Computed properties of BaCuAlH6 (F-43m)

The formula and the starting structure were drawn at random, so another structure may well be more stable.

How was it computed?
Quantum ESPRESSO relaxed the cell in PBEsol, with GBRV 1.5 ultrasoft PBEsol pseudopotentials, cutoffs of 50 Ry for the orbitals and 400 Ry for the density, and Gaussian smearing of 0.1 eV. A copy was also relaxed with the machine-learned potential PET-OMat-S and PBE (VASP).

Computing times, on virtual CPUs of a shared server
Method | k-points | One run
PBEsol (Quantum ESPRESSO) | 7×7×7 | 1.8 min on 1 CPU
PBE (VASP) | 7×7×7 | not given
revTPSS (VASP) | 7×7×7 | not given
PET-OMat-S | n/a | under 1 s on 1 CPU
One run is the wall time to compute the 9-atom cell from scratch, at fixed geometry with those k-points, plus any analysis of its bands, orbitals and charges, which differs between methods.

A machine-learned potential finds that this structure, once disturbed, distorts and gains at least 44 meV per atom. The density of states is a broadened average over interpolated bands, and can be 20% or more from the value at the Fermi level itself.

Where are the atoms?
The crystal is cubic (F-43m). Its primitive cell in extended XYZ format, in Å:
9
Lattice="0 3.7147 3.7147 3.7147 0 3.7147 3.7147 3.7147 0" pbc="T T T"
H 1.857 1.857 0.015
H 1.857 3.699 1.857
H 0.015 1.857 1.857
H 1.857 1.857 3.699
H 1.857 0.015 1.857
H 3.699 1.857 1.857
Al 1.857 1.857 1.857
Cu 5.572 5.572 5.572
Ba 3.715 3.715 3.715

What does the calculation predict?
Formation energy (eV/atom): PBEsol gives −0.178, PET-OMat-S gives −0.150, PBE gives −0.114
Volume per atom (Å³): PBEsol gives 11.39, PET-OMat-S gives 11.93, PBE gives 11.97
Density of states at E_F (states/eV per atom): PBEsol gives 0.08, PBE gives 0.08

It has no band gap in PBEsol.

What is known of its stability?
At 0 K, PET-OMat-S finds almost no stiffness against one strain.